Relaxed surfaces of TiNb5C4 (C2/m)

Miller indices refer to the conventional cell with roughly a = 15.0 Å, b = 3.1 Å, c = 5.4 Å, beta = 96.9°. A slab's termination, or an adsorbate's site, needn't be the most stable one. Unless it was free, the lattice is the bulk crystal's, which may come from another functional.

A (100) slab (4 C, 5 Nb and 1 Ti atoms), relaxed in RPBE:
10
Lattice="3.1686 0 0 0 5.4856 0 0 0 19.7597" pbc="T T F"
Nb 0 1.84 7.466
Nb 1.584 4.563 7.464
C 0 5.471 8.539
C 1.584 2.762 8.563
Nb 1.584 0.917 9.88
Ti 0 3.66 9.88
C 0 1.849 11.221
C 1.584 4.559 11.197
Nb 1.584 2.758 12.296
Nb 0 5.48 12.293

A (100) slab with CO added as an adsorbate (9 C, 10 Nb, 1 O and 2 Ti atoms), relaxed in RPBE with the first 12 atoms held:
22
Lattice="3.1686 5.4856 0 -3.1686 5.4856 0 0 0 19.7597" pbc="T T F"
Nb 0 1.84 6.216
Nb -1.584 4.563 6.214
Nb 1.584 4.563 6.214
Nb 0 7.325 6.216
C -1.584 2.762 7.313
C 1.584 2.762 7.313
C 0 5.471 7.289
C 0 10.957 7.289
Ti 0 3.66 8.63
Nb -1.584 6.403 8.63
Nb 1.584 6.403 8.63
Ti 0 9.146 8.63
C 0.016 1.86 9.93
C -1.57 4.57 9.912
C 1.586 4.562 9.946
C -0.001 7.339 9.984
Nb -1.574 2.769 11.004
Nb 1.577 2.747 11.114
Nb -0.018 5.494 11.123
Nb -3.058 5.553 11.134
C -1.73 6.315 12.486
O -0.667 6.923 12.923

A (100) slab with CO added as an adsorbate (9 C, 10 Nb, 1 O and 2 Ti atoms), relaxed in RPBE with the first 12 atoms held:
22
Lattice="3.1686 5.4856 0 -3.1686 5.4856 0 0 0 19.7597" pbc="T T F"
Nb 0 1.84 6.216
Nb -1.584 4.563 6.214
Nb 1.584 4.563 6.214
Nb 0 7.325 6.216
C -1.584 2.762 7.313
C 1.584 2.762 7.313
C 0 5.471 7.289
C 0 10.957 7.289
Ti 0 3.66 8.63
Nb -1.584 6.403 8.63
Nb 1.584 6.403 8.63
Ti 0 9.146 8.63
C 1.584 4.563 9.837
C -0.022 1.852 9.97
C -1.584 4.557 10.007
C 0.022 7.337 9.97
Nb 1.584 8.218 11.041
Nb 1.584 2.822 11.096
Nb 0.057 5.468 11.08
Nb 3.111 5.468 11.08
C 1.584 4.271 12.551
O 1.584 5.454 13.024
